Relaxed structures from a DFT study of interstitial W in SiC (P63mc)

They can include metastable forms and reference structures, such as a clean host or a free molecule. Learned potentials proposed many of the starting structures, and made any amorphous part.

A periodic cell (C48Si48W, charge +4), relaxed in r2SCAN:
97
Lattice="0 0 10.0772 9.2335 5.3309 0 0 10.6619 0" pbc="T T T"
C 4.737 2.735 1.798
C 1.526 7.89 1.848
C 7.596 8.038 1.848
C 0.002 0 1.897
Si 3.227 1.863 1.915
C 1.501 2.655 1.882
C 3.072 5.306 1.888
C 6.161 5.338 1.888
C 4.591 7.99 1.888
C 3.05 10.634 1.882
C 9.216 10.642 1.888
C 6.131 10.669 1.888
C 7.704 13.327 1.889
Si 9.038 7.162 2.405
Si 1.488 9.577 2.405
Si 7.668 4.427 2.534
Si 1.523 4.468 2.532
Si 4.624 4.466 2.515
Si 3.084 7.072 2.519
Si 6.108 7.1 2.518
Si 4.631 9.747 2.533
Si 7.667 9.796 2.519
Si 6.18 12.432 2.515
Si 9.203 12.401 2.518
W 1.831 1.057 3.506
C 4.606 4.435 4.408
C 7.67 4.428 4.418
C 1.524 4.484 4.421
C 3.081 7.106 4.408
C 6.159 7.096 4.406
C 9.214 7.086 4.415
C 4.645 9.74 4.421
C 1.511 9.767 4.415
C 7.694 9.778 4.408
C 6.144 12.432 4.408
C 9.226 12.448 4.406
C 3.126 1.805 4.627
Si 6.148 5.332 5.049
Si 1.539 7.946 5.048
Si 7.65 8.021 5.048
Si 7.691 13.32 5.049
Si 4.703 2.715 5.117
Si 3.086 5.341 5.052
Si 9.144 5.279 5.12
Si 4.627 7.959 5.054
Si 6.169 10.663 5.052
Si 9.207 10.689 5.054
Si 1.436 2.839 5.19
Si 3.177 10.486 5.19
C 3.08 5.331 6.926
C 6.156 5.337 6.923
C 1.541 7.997 6.922
C 4.617 7.985 6.928
C 7.697 7.997 6.922
C 6.157 10.663 6.926
C 9.225 10.667 6.929
C 7.7 13.324 6.923
C 1.528 2.679 6.992
C 4.637 2.677 6.968
C 9.226 5.326 6.955
C 3.085 10.645 6.992
Si 1.524 0.88 7.559
Si 3.097 3.575 7.572
Si 6.191 3.573 7.558
Si 1.537 6.207 7.553
Si 4.62 6.214 7.567
Si 7.681 6.226 7.566
Si 3.084 8.841 7.581
Si 6.145 8.888 7.553
Si 9.199 8.911 7.581
Si 4.645 11.555 7.572
Si 7.692 11.555 7.567
Si 9.232 14.199 7.566
C 1.532 0.884 9.443
C 6.205 3.582 9.428
C 1.536 6.199 9.44
C 6.137 8.892 9.44
C 3.086 3.554 9.456
C 4.616 6.214 9.458
C 7.694 6.229 9.457
C 0.009 8.878 9.457
C 3.073 8.864 9.461
C 9.213 8.891 9.461
C 4.621 11.556 9.456
C 7.691 11.552 9.458
Si 1.519 2.669 9.999
Si 4.685 2.704 9.973
Si 9.225 5.326 10.043
Si 1.532 7.96 10.037
Si 7.66 8.008 10.037
Si 3.071 10.643 9.999
Si 3.077 5.333 10.072
Si 6.158 5.341 10.074
Si 4.616 7.985 10.074
Si 6.157 10.66 10.072
Si 9.224 10.666 10.074
Si 7.705 13.324 10.074

A periodic cell (C48Si48W, charge +4, atomic moments summing to 1.4 μB), relaxed in r2SCAN:
97
Lattice="0 0 10.0772 9.2335 5.3309 0 0 10.6619 0" pbc="T T T"
C 4.728 2.729 1.829
C 1.537 7.881 1.841
C 7.594 8.052 1.841
C 0.011 0.006 1.898
C 1.528 2.671 1.876
C 3.087 5.314 1.887
C 6.169 5.344 1.888
C 4.596 7.996 1.886
C 3.077 10.649 1.876
C 9.223 10.643 1.886
C 6.146 10.678 1.886
C 7.713 13.331 1.888
Si 3.236 1.868 2.121
Si 9.043 7.194 2.361
Si 1.518 9.565 2.36
Si 7.668 4.427 2.538
Si 1.538 4.477 2.533
Si 4.633 4.475 2.522
Si 3.094 7.074 2.521
Si 6.112 7.107 2.521
Si 4.646 9.755 2.533
Si 7.673 9.805 2.521
Si 6.192 12.437 2.522
Si 9.211 12.402 2.521
W 1.63 0.942 3.47
C 4.609 4.439 4.407
C 7.66 4.423 4.418
C 1.533 4.478 4.416
C 3.079 7.109 4.409
C 6.152 7.1 4.409
C 9.19 7.111 4.448
C 1.52 9.735 4.448
C 4.644 9.751 4.415
C 7.695 9.775 4.409
C 6.149 12.433 4.407
C 9.226 12.44 4.409
C 3.101 1.79 4.552
Si 4.67 2.696 5.08
Si 3.089 5.342 5.052
Si 6.137 5.334 5.052
Si 9.116 5.263 5.141
Si 1.536 7.938 5.061
Si 4.62 7.972 5.052
Si 7.643 8.023 5.061
Si 6.171 10.665 5.052
Si 9.214 10.676 5.052
Si 7.688 13.309 5.052
Si 1.519 2.814 5.16
Si 3.197 10.57 5.16
C 4.624 2.669 6.947
C 3.081 5.329 6.927
C 6.154 5.335 6.926
C 1.538 7.99 6.932
C 4.614 7.989 6.926
C 7.689 7.998 6.932
C 6.156 10.665 6.927
C 9.227 10.662 6.927
C 7.698 13.323 6.926
C 1.532 2.676 6.979
C 9.226 5.326 6.965
C 3.084 10.649 6.979
Si 1.535 0.886 7.557
Si 3.095 3.571 7.57
Si 6.177 3.565 7.553
Si 1.538 6.201 7.554
Si 4.618 6.217 7.565
Si 7.674 6.227 7.569
Si 3.082 8.852 7.572
Si 6.139 8.892 7.554
Si 9.207 8.904 7.571
Si 4.64 11.556 7.57
Si 7.694 11.551 7.565
Si 9.231 14.193 7.569
C 1.539 0.888 9.442
C 6.188 3.572 9.434
C 1.54 6.196 9.44
C 6.136 8.896 9.439
C 3.087 3.554 9.459
C 4.62 6.217 9.457
C 7.694 6.228 9.46
C 0.008 8.879 9.46
C 3.075 8.867 9.458
C 9.217 8.89 9.458
C 4.622 11.557 9.459
C 7.694 11.553 9.457
Si 0 0 10.029
Si 1.526 2.669 10.004
Si 4.664 2.692 9.996
Si 1.537 7.957 10.025
Si 7.66 8.014 10.025
Si 3.075 10.648 10.004
Si 3.083 5.333 10.072
Si 6.157 5.337 10.073
Si 4.617 7.988 10.072
Si 6.16 10.664 10.072
Si 9.227 10.665 10.072
Si 7.701 13.325 10.073

A periodic cell (C48Si48W, charge +2), relaxed in r2SCAN:
97
Lattice="0 0 10.0772 9.2335 5.3309 0 0 10.6619 0" pbc="T T T"
Si 7.704 13.326 0
C 1.527 2.711 1.832
C 4.733 2.738 1.824
C 7.597 8.056 1.846
C 0.002 0 1.888
C 3.09 5.324 1.884
C 6.17 5.346 1.889
C 1.538 7.895 1.851
C 4.602 7.998 1.888
C 3.091 10.646 1.851
C 6.147 10.679 1.885
C 9.223 10.654 1.885
C 7.711 13.334 1.89
Si 3.231 1.877 2.115
Si 9.056 7.2 2.37
Si 7.683 4.437 2.537
Si 1.54 4.472 2.516
Si 4.634 4.479 2.524
Si 3.094 7.08 2.524
Si 6.116 7.109 2.525
Si 1.522 9.57 2.456
Si 4.631 9.767 2.526
Si 7.674 9.809 2.523
Si 6.189 12.44 2.524
Si 9.214 12.409 2.525
W 1.624 0.974 3.391
C 4.615 4.44 4.41
C 1.534 4.457 4.405
C 3.075 7.099 4.413
C 6.149 7.103 4.412
C 4.628 9.751 4.412
C 7.686 9.777 4.411
C 6.148 12.438 4.41
C 9.229 12.432 4.414
C 7.668 15.084 4.421
C 9.167 7.09 4.502
C 1.513 9.718 4.485
C 3.121 12.422 4.627
Si 3.084 5.33 5.042
Si 6.145 5.332 5.044
Si 4.613 7.978 5.044
Si 6.155 10.665 5.041
Si 9.219 10.664 5.042
Si 7.69 13.311 5.045
Si 4.647 2.685 5.082
Si 1.533 2.758 5.122
Si 1.538 7.958 5.064
Si 7.66 8.013 5.056
Si 3.158 10.603 5.138
Si 9.147 15.938 5.128
C 3.08 5.326 6.921
C 6.156 5.333 6.924
C 1.537 7.978 6.94
C 4.612 7.987 6.924
C 7.681 7.999 6.933
C 6.153 10.663 6.922
C 9.227 10.658 6.921
C 7.698 13.321 6.925
C 1.53 2.674 6.971
C 3.083 10.636 6.984
C 4.633 13.334 6.953
C 9.223 15.979 6.971
Si 3.092 3.564 7.56
Si 1.538 6.199 7.555
Si 4.618 6.215 7.558
Si 7.681 6.224 7.567
Si 0 8.862 7.571
Si 3.079 8.853 7.573
Si 6.139 8.89 7.552
Si 9.21 8.896 7.561
Si 1.536 11.542 7.559
Si 7.693 11.548 7.557
Si 4.631 11.552 7.564
Si 6.177 14.225 7.554
C 1.538 0.888 9.445
C 3.088 3.558 9.445
C 6.192 3.575 9.435
C 1.539 6.197 9.444
C 6.134 8.897 9.441
C 9.216 8.892 9.444
C 4.62 6.218 9.453
C 7.695 6.229 9.459
C 0.008 8.877 9.461
C 3.075 8.866 9.456
C 4.623 11.558 9.451
C 7.694 11.553 9.453
Si 1.526 2.675 10.012
Si 4.663 2.693 9.998
Si 1.539 7.964 10.042
Si 7.664 8.015 10.03
Si 3.076 10.648 10.024
Si 3.084 5.33 10.071
Si 6.16 5.34 10.076
Si 4.612 7.991 10.075
Si 0.003 10.66 10.051
Si 6.155 10.668 10.072
Si 9.226 10.662 10.072

A periodic cell (C48Si48W, charge +2, atomic moments summing to 1.4 μB), relaxed in r2SCAN:
97
Lattice="0 0 10.0772 9.2335 5.3309 0 0 10.6619 0" pbc="T T T"
C 4.737 2.735 1.821
C 1.533 7.864 1.834
C 7.578 8.057 1.835
C 0.007 0.003 1.91
C 1.515 2.692 1.863
C 3.085 5.311 1.885
C 6.17 5.344 1.888
C 4.596 7.991 1.887
C 3.088 10.628 1.864
C 9.218 10.646 1.887
C 6.142 10.678 1.885
C 7.713 13.333 1.888
Si 3.252 1.878 2.191
Si 9.024 7.229 2.428
Si 1.539 9.531 2.429
Si 7.683 4.436 2.538
Si 1.533 4.464 2.53
Si 4.636 4.476 2.524
Si 3.093 7.066 2.523
Si 6.109 7.107 2.523
Si 4.632 9.758 2.531
Si 7.665 9.808 2.523
Si 6.194 12.439 2.524
Si 9.209 12.399 2.524
W 1.631 0.943 3.376
C 4.622 4.446 4.409
C 7.675 4.431 4.42
C 1.535 4.459 4.418
C 3.078 7.096 4.411
C 6.146 7.11 4.411
C 4.629 9.761 4.418
C 7.684 9.78 4.411
C 6.161 12.441 4.409
C 9.231 12.43 4.411
C 9.156 7.129 4.45
C 1.52 9.695 4.451
C 3.128 1.805 4.589
Si 3.089 5.329 5.043
Si 6.15 5.338 5.045
Si 4.612 7.983 5.045
Si 6.16 10.671 5.043
Si 9.219 10.663 5.045
Si 7.698 13.318 5.045
Si 4.658 2.689 5.064
Si 1.537 2.753 5.136
Si 9.166 5.291 5.102
Si 1.54 7.95 5.057
Si 7.655 8.02 5.056
Si 3.153 10.615 5.137
C 4.635 2.676 6.944
C 3.082 5.325 6.923
C 6.158 5.336 6.925
C 1.538 7.98 6.935
C 4.611 7.99 6.924
C 7.681 8.003 6.934
C 6.153 10.667 6.923
C 9.225 10.659 6.924
C 7.701 13.325 6.925
C 1.524 2.674 6.977
C 9.23 5.328 6.953
C 3.078 10.644 6.978
Si 1.534 0.884 7.565
Si 3.092 3.561 7.561
Si 1.538 6.198 7.552
Si 4.618 6.216 7.559
Si 7.684 6.227 7.563
Si 0.003 8.871 7.563
Si 3.077 8.856 7.568
Si 6.138 8.893 7.551
Si 9.209 8.897 7.568
Si 4.631 11.558 7.561
Si 7.693 11.552 7.559
Si 6.177 14.227 7.553
C 6.189 3.573 9.435
C 1.538 6.191 9.438
C 6.132 8.897 9.438
C 1.539 0.888 9.454
C 3.085 3.553 9.45
C 4.619 6.217 9.454
C 7.698 6.227 9.459
C 0.009 8.883 9.459
C 3.073 8.868 9.453
C 9.217 8.888 9.453
C 4.62 11.557 9.451
C 7.694 11.553 9.454
Si 1.526 2.67 10.032
Si 4.66 2.69 10.002
Si 1.537 7.957 10.029
Si 7.66 8.014 10.03
Si 3.076 10.649 10.032
Si 0.005 0.003 10.065
Si 3.082 5.326 10.071
Si 6.161 5.339 10.074
Si 4.611 7.99 10.073
Si 6.154 10.667 10.071
Si 9.225 10.659 10.073
Si 7.704 13.327 10.074

A periodic cell (C48Si48W), relaxed in r2SCAN:
97
Lattice="0 0 10.0772 9.2335 5.3309 0 0 10.6619 0" pbc="T T T"
Si 1.54 2.656 0.027
Si 3.082 5.319 0.011
Si 6.164 5.339 0.011
Si 4.605 7.998 0.011
Si 9.229 10.649 0.011
Si 0.009 10.665 0.026
Si 3.071 10.665 0.029
Si 6.148 10.67 0.012
Si 7.707 13.329 0.011
C 4.739 2.735 1.828
C 1.536 7.854 1.827
C 7.573 8.063 1.829
C 1.54 2.686 1.935
C 3.089 5.311 1.9
C 6.169 5.349 1.899
C 4.594 7.995 1.899
C 9.221 10.641 1.899
C 3.095 10.651 1.936
C 6.144 10.68 1.899
C 7.717 13.328 1.899
C 9.217 15.98 1.932
Si 3.312 1.916 2.507
Si 4.646 4.475 2.536
Si 3.09 7.066 2.535
Si 6.11 7.116 2.535
Si 9 7.241 2.499
Si 1.535 9.501 2.496
Si 7.663 9.804 2.535
Si 6.198 12.446 2.536
Si 9.217 12.394 2.535
Si 1.538 4.449 2.555
Si 7.689 4.438 2.553
Si 4.62 9.769 2.554
W 1.537 0.888 3.416
C 3.235 1.873 4.436
C 7.688 4.438 4.435
C 1.54 4.451 4.435
C 4.646 4.46 4.426
C 0 7.074 4.426
C 3.078 7.075 4.426
C 6.127 7.125 4.426
C 9.079 7.2 4.434
C 1.537 9.59 4.431
C 4.624 9.77 4.434
C 7.666 9.789 4.426
C 6.185 12.455 4.426
Si 1.544 2.688 5.073
Si 4.676 2.699 5.073
Si 3.095 5.313 5.052
Si 6.165 5.353 5.052
Si 1.54 7.929 5.069
Si 4.594 7.994 5.051
Si 7.638 8.029 5.07
Si 9.22 10.642 5.051
Si 3.098 10.653 5.072
Si 6.148 10.684 5.051
Si 7.719 13.323 5.051
Si 9.216 15.98 5.074
C 1.54 2.66 6.947
C 3.086 5.32 6.936
C 6.163 5.341 6.937
C 4.605 7.995 6.936
C 0.007 10.664 6.946
C 3.074 10.664 6.946
C 6.151 10.673 6.936
C 9.227 10.651 6.937
C 7.707 13.326 6.937
C 1.54 7.966 6.955
C 7.67 8.011 6.955
C 4.643 13.341 6.958
Si 3.089 3.551 7.567
Si 1.541 6.191 7.566
Si 4.618 6.219 7.568
Si 7.694 6.229 7.566
Si 0.01 8.877 7.566
Si 3.073 8.878 7.567
Si 6.133 8.899 7.566
Si 9.226 8.882 7.567
Si 7.696 11.55 7.568
Si 1.541 11.55 7.566
Si 4.621 11.559 7.567
Si 6.18 14.229 7.568
C 1.54 6.185 9.449
C 6.129 8.901 9.45
C 6.185 14.232 9.45
C 3.082 3.546 9.466
C 4.618 6.219 9.466
C 7.702 6.224 9.465
C 0.009 8.886 9.464
C 3.071 8.886 9.466
C 9.232 8.877 9.466
C 7.696 11.55 9.466
C 1.541 11.55 9.476
C 4.613 11.555 9.466
Si 1.539 7.959 10.038
Si 7.663 8.013 10.039
Si 4.648 13.344 10.039

A periodic cell (C48Si48W, charge -2), relaxed in r2SCAN:
97
Lattice="0 0 10.0772 9.2335 5.3309 0 0 10.6619 0" pbc="T T T"
Si 1.586 2.628 0.026
Si 3.079 5.32 0.011
Si 6.159 5.331 0.021
Si 4.603 7.998 0.019
Si 9.228 10.648 0.019
Si 0.005 10.664 0.025
Si 3.07 10.721 0.027
Si 6.148 10.668 0.011
Si 7.697 13.328 0.021
Si 3.156 1.822 1.805
C 1.384 2.748 1.896
C 3.081 5.305 1.906
C 6.168 5.339 1.907
C 1.518 7.857 1.852
C 4.602 7.972 1.905
C 7.564 8.046 1.851
C 3.073 10.487 1.898
C 0.01 10.665 1.928
C 6.136 10.676 1.906
C 9.206 10.661 1.905
C 7.708 13.332 1.907
C 4.737 13.395 1.875
Si 4.635 4.445 2.547
Si 7.699 4.444 2.546
Si 3.082 7.07 2.532
Si 6.114 7.101 2.533
Si 9.031 7.235 2.496
Si 1.547 9.536 2.495
Si 7.665 9.794 2.531
Si 9.208 12.406 2.534
Si 6.167 12.453 2.547
Si 1.509 4.452 2.556
Si 4.611 9.742 2.558
W 1.714 0.991 3.344
C 7.685 4.436 4.432
C 1.546 4.456 4.445
C 4.642 4.472 4.43
C 0.015 7.096 4.432
C 3.085 7.099 4.424
C 6.153 7.125 4.432
C 9.149 7.144 4.449
C 1.528 9.681 4.447
C 4.633 9.772 4.445
C 7.691 9.784 4.423
C 6.195 12.445 4.43
C 3.179 12.496 4.747
Si 3.095 5.328 5.047
Si 6.163 10.677 5.046
Si 1.609 2.695 5.131
Si 0.003 5.323 5.055
Si 6.162 5.35 5.053
Si 1.555 7.979 5.06
Si 4.612 8.001 5.055
Si 7.688 8.018 5.06
Si 3.139 10.706 5.131
Si 7.716 13.322 5.053
Si 4.663 13.353 5.067
Si 9.215 15.981 5.059
C 3.084 5.33 6.926
C 6.163 5.339 6.941
C 4.609 7.99 6.941
C 6.159 10.666 6.926
C 9.225 10.657 6.941
C 7.707 13.328 6.941
C 9.229 15.989 6.936
C 1.508 2.674 6.997
C 1.54 7.973 6.952
C 7.675 8.007 6.951
C 3.07 10.629 6.997
C 4.661 13.352 6.969
Si 3.091 3.556 7.563
Si 1.54 6.197 7.569
Si 4.619 6.215 7.574
Si 7.695 6.228 7.573
Si 0.008 8.879 7.573
Si 3.073 8.865 7.598
Si 6.137 8.895 7.569
Si 9.215 8.889 7.598
Si 1.529 11.543 7.574
Si 4.626 11.559 7.564
Si 7.693 11.552 7.573
Si 6.179 14.228 7.588
C 3.085 3.585 9.433
C 1.504 11.529 9.441
C 4.648 11.539 9.434
C 1.537 6.194 9.456
C 4.619 6.219 9.471
C 7.694 6.224 9.47
C 0.004 8.881 9.469
C 3.075 8.876 9.474
C 6.134 8.895 9.456
C 9.225 8.885 9.473
C 7.696 11.551 9.471
C 6.179 14.228 9.463
Si 4.604 2.657 10.06
Si 1.541 7.968 10.059
Si 7.671 8.011 10.059

A periodic cell (C48Si48W, charge +6), relaxed in r2SCAN:
97
Lattice="0 0 10.0772 9.2335 5.3309 0 0 10.6619 0" pbc="T T T"
C 4.716 2.723 1.841
C 1.537 7.881 1.842
C 7.594 8.052 1.842
C 0.015 0.008 1.903
C 1.537 2.643 1.9
C 3.084 5.312 1.887
C 6.169 5.343 1.886
C 4.596 7.999 1.886
C 9.226 10.641 1.886
C 3.057 10.671 1.9
C 6.143 10.676 1.886
C 7.712 13.331 1.887
Si 3.227 1.863 2.176
Si 9.077 7.191 2.201
Si 1.533 9.595 2.208
Si 7.656 4.42 2.534
Si 1.538 4.483 2.535
Si 4.631 4.477 2.518
Si 3.099 7.075 2.517
Si 6.112 7.103 2.518
Si 4.651 9.752 2.535
Si 7.676 9.807 2.518
Si 6.191 12.433 2.517
Si 9.208 12.403 2.518
W 1.548 0.896 3.632
C 4.605 4.442 4.403
C 7.649 4.416 4.415
C 1.538 4.494 4.416
C 3.084 7.117 4.404
C 6.156 7.096 4.406
C 9.225 7.115 4.449
C 4.662 9.746 4.416
C 1.54 9.762 4.448
C 7.705 9.774 4.405
C 6.149 12.428 4.403
C 9.225 12.445 4.405
C 3.086 1.782 4.471
Si 4.688 2.706 5.068
Si 6.127 5.336 5.059
Si 3.097 5.352 5.058
Si 1.537 7.912 5.064
Si 4.624 7.967 5.058
Si 7.621 8.037 5.065
Si 6.184 10.668 5.058
Si 9.212 10.682 5.058
Si 7.685 13.299 5.059
Si 1.536 2.872 5.199
Si 3.254 10.554 5.199
Si 9.058 15.889 5.193
C 4.615 2.664 6.932
C 3.082 5.333 6.927
C 6.151 5.333 6.928
C 1.538 7.998 6.93
C 4.616 7.989 6.928
C 7.696 7.994 6.93
C 6.16 10.664 6.928
C 9.227 10.663 6.928
C 7.695 13.322 6.928
C 1.537 2.676 6.989
C 9.224 5.325 6.985
C 3.087 10.655 6.988
Si 1.539 0.888 7.56
Si 3.105 3.579 7.576
Si 1.539 6.199 7.554
Si 4.617 6.218 7.571
Si 7.66 6.23 7.575
Si 3.086 8.847 7.576
Si 6.138 8.894 7.554
Si 9.205 8.909 7.576
Si 4.653 11.561 7.576
Si 7.694 11.55 7.571
Si 6.174 14.225 7.555
Si 9.226 14.179 7.575
C 1.539 0.888 9.438
C 6.181 3.568 9.436
C 1.539 6.192 9.437
C 6.132 8.898 9.437
C 3.09 3.555 9.463
C 4.617 6.219 9.459
C 7.688 6.229 9.463
C 0.006 8.874 9.463
C 3.073 8.873 9.463
C 9.22 8.886 9.463
C 4.624 11.56 9.463
C 7.695 11.551 9.459
Si 1.537 2.67 9.982
Si 4.66 2.691 10.007
Si 9.229 5.328 9.987
Si 1.538 7.947 10.011
Si 7.651 8.02 10.01
Si 3.08 10.658 9.984
Si 3.083 5.336 10.072
Si 6.148 5.333 10.072
Si 4.617 7.987 10.072
Si 6.163 10.664 10.072
Si 9.226 10.666 10.072
Si 7.693 13.319 10.072

A periodic cell (C48Si48W, charge -1, atomic moments summing to 0.7 μB), relaxed in r2SCAN:
97
Lattice="0 0 10.0772 9.2335 5.3309 0 0 10.6619 0" pbc="T T T"
Si 0.004 0.002 0.015
Si 1.589 2.633 0.019
Si 3.081 5.325 0.012
Si 6.158 5.332 0.019
Si 4.607 7.998 0.018
Si 3.075 10.721 0.019
Si 6.154 10.666 0.012
Si 9.23 10.651 0.018
Si 7.697 13.327 0.019
Si 3.165 1.826 1.772
C 1.397 2.754 1.9
C 3.08 5.308 1.907
C 6.168 5.336 1.906
C 1.52 7.864 1.859
C 4.606 7.971 1.905
C 7.571 8.043 1.858
C 3.085 10.494 1.901
C 0.014 10.668 1.921
C 6.138 10.674 1.906
C 9.207 10.664 1.904
C 7.705 13.333 1.907
C 4.736 13.395 1.869
Si 4.632 4.444 2.543
Si 7.697 4.443 2.543
Si 3.084 7.072 2.532
Si 6.115 7.096 2.531
Si 9.043 7.235 2.483
Si 1.554 9.545 2.481
Si 7.668 9.795 2.531
Si 9.204 12.408 2.532
Si 6.165 12.45 2.543
Si 1.508 4.463 2.552
Si 4.62 9.737 2.553
W 1.727 0.998 3.353
C 7.676 4.431 4.43
C 1.54 4.469 4.44
C 4.627 4.454 4.431
C 0.005 7.104 4.43
C 3.083 7.103 4.425
C 6.155 7.113 4.43
C 4.641 9.76 4.44
C 7.694 9.78 4.425
C 6.171 12.441 4.431
C 9.167 7.125 4.461
C 1.52 9.707 4.46
C 3.136 1.81 4.715
Si 1.581 2.734 5.133
Si 3.091 5.334 5.051
Si 6.152 5.339 5.054
Si 9.186 5.303 5.081
Si 1.549 7.978 5.065
Si 4.617 7.991 5.058
Si 7.684 8.013 5.065
Si 3.159 10.662 5.132
Si 6.166 10.671 5.051
Si 9.23 10.663 5.059
Si 4.644 13.342 5.085
Si 7.701 13.319 5.054
C 3.083 5.334 6.929
C 6.16 5.337 6.94
C 4.613 7.99 6.942
C 6.161 10.663 6.929
C 9.227 10.661 6.942
C 7.703 13.327 6.94
C 9.227 15.988 6.945
C 1.515 2.68 6.994
C 1.541 7.98 6.951
C 7.682 8.004 6.95
C 3.08 10.633 6.993
C 4.649 13.344 6.971
Si 3.091 3.564 7.571
Si 1.541 6.203 7.571
Si 4.619 6.216 7.577
Si 7.692 6.226 7.578
Si 0.006 8.877 7.578
Si 3.079 8.864 7.6
Si 6.143 8.893 7.571
Si 9.217 8.894 7.6
Si 1.532 11.545 7.574
Si 4.633 11.554 7.572
Si 7.694 11.552 7.577
Si 6.176 14.226 7.584
C 1.507 0.869 9.438
C 3.089 3.588 9.437
C 4.653 11.541 9.438
C 1.539 6.199 9.458
C 4.62 6.22 9.472
C 7.694 6.224 9.472
C 0.005 8.88 9.472
C 3.077 8.88 9.475
C 6.139 8.893 9.458
C 9.229 8.885 9.475
C 7.698 11.551 9.472
C 6.182 14.23 9.457
Si 4.617 2.665 10.05
Si 1.542 7.971 10.061
Si 7.675 8.011 10.061

A periodic cell (C48Si48W, charge +1, atomic moments summing to 0.7 μB), relaxed in r2SCAN:
97
Lattice="0 0 10.0772 9.2335 5.3309 0 0 10.6619 0" pbc="T T T"
C 4.736 2.734 1.829
C 1.537 7.861 1.83
C 7.578 8.062 1.831
C 1.542 2.696 1.893
C 3.088 5.314 1.885
C 6.165 5.347 1.885
C 4.597 7.994 1.884
C 3.106 10.648 1.892
C 9.222 10.646 1.885
C 6.147 10.678 1.884
C 7.714 13.327 1.885
C 9.209 15.977 1.894
Si 3.29 1.9 2.419
Si 9.013 7.228 2.445
Si 1.533 9.523 2.44
Si 7.68 4.434 2.53
Si 1.537 4.457 2.529
Si 4.64 4.479 2.522
Si 3.094 7.067 2.522
Si 6.109 7.111 2.522
Si 4.628 9.764 2.529
Si 7.668 9.808 2.522
Si 6.199 12.441 2.522
Si 9.213 12.398 2.522
W 1.543 0.89 3.355
C 7.673 4.43 4.415
C 1.537 4.461 4.413
C 4.63 4.451 4.41
C 3.076 7.089 4.412
C 6.138 7.115 4.411
C 4.631 9.763 4.413
C 7.677 9.782 4.412
C 6.17 12.446 4.411
C 9.231 12.42 4.411
C 3.17 1.832 4.481
C 9.13 7.157 4.469
C 1.528 9.659 4.47
Si 3.09 5.324 5.04
Si 6.152 5.344 5.04
Si 4.604 7.987 5.04
Si 6.156 10.675 5.04
Si 9.22 10.655 5.04
Si 7.704 13.318 5.04
Si 1.541 2.733 5.085
Si 4.661 2.691 5.061
Si 9.172 5.295 5.086
Si 1.537 7.945 5.059
Si 7.649 8.021 5.059
Si 3.136 10.63 5.084
C 1.537 2.667 6.947
C 4.634 2.675 6.94
C 3.083 5.324 6.922
C 6.158 5.337 6.923
C 9.232 5.33 6.947
C 1.539 7.974 6.939
C 4.608 7.994 6.923
C 7.675 8.006 6.939
C 3.079 10.659 6.947
C 6.152 10.669 6.922
C 9.227 10.655 6.923
C 7.702 13.325 6.923
Si 1.539 0.888 7.559
Si 3.09 3.556 7.558
Si 6.174 3.564 7.553
Si 1.54 6.197 7.553
Si 4.617 6.219 7.556
Si 7.686 6.228 7.559
Si 0.004 8.872 7.559
Si 3.075 8.872 7.559
Si 6.137 8.895 7.553
Si 9.221 8.888 7.559
Si 7.695 11.55 7.556
Si 4.626 11.558 7.558
C 6.181 3.568 9.438
C 1.54 6.191 9.438
C 6.132 8.899 9.438
C 1.54 0.888 9.458
C 3.085 3.55 9.452
C 4.618 6.219 9.451
C 7.696 6.226 9.452
C 0.007 8.882 9.452
C 3.072 8.881 9.452
C 9.228 8.881 9.453
C 4.618 11.557 9.452
C 7.695 11.55 9.451
Si 4.647 2.683 10.025
Si 1.539 7.961 10.028
Si 7.664 8.013 10.028
Si 0.002 0.001 10.069
Si 1.538 2.663 10.068
Si 3.083 5.323 10.073
Si 6.159 5.338 10.072
Si 4.608 7.995 10.073
Si 3.076 10.662 10.067
Si 6.152 10.669 10.072
Si 9.228 10.654 10.073
Si 7.703 13.326 10.072
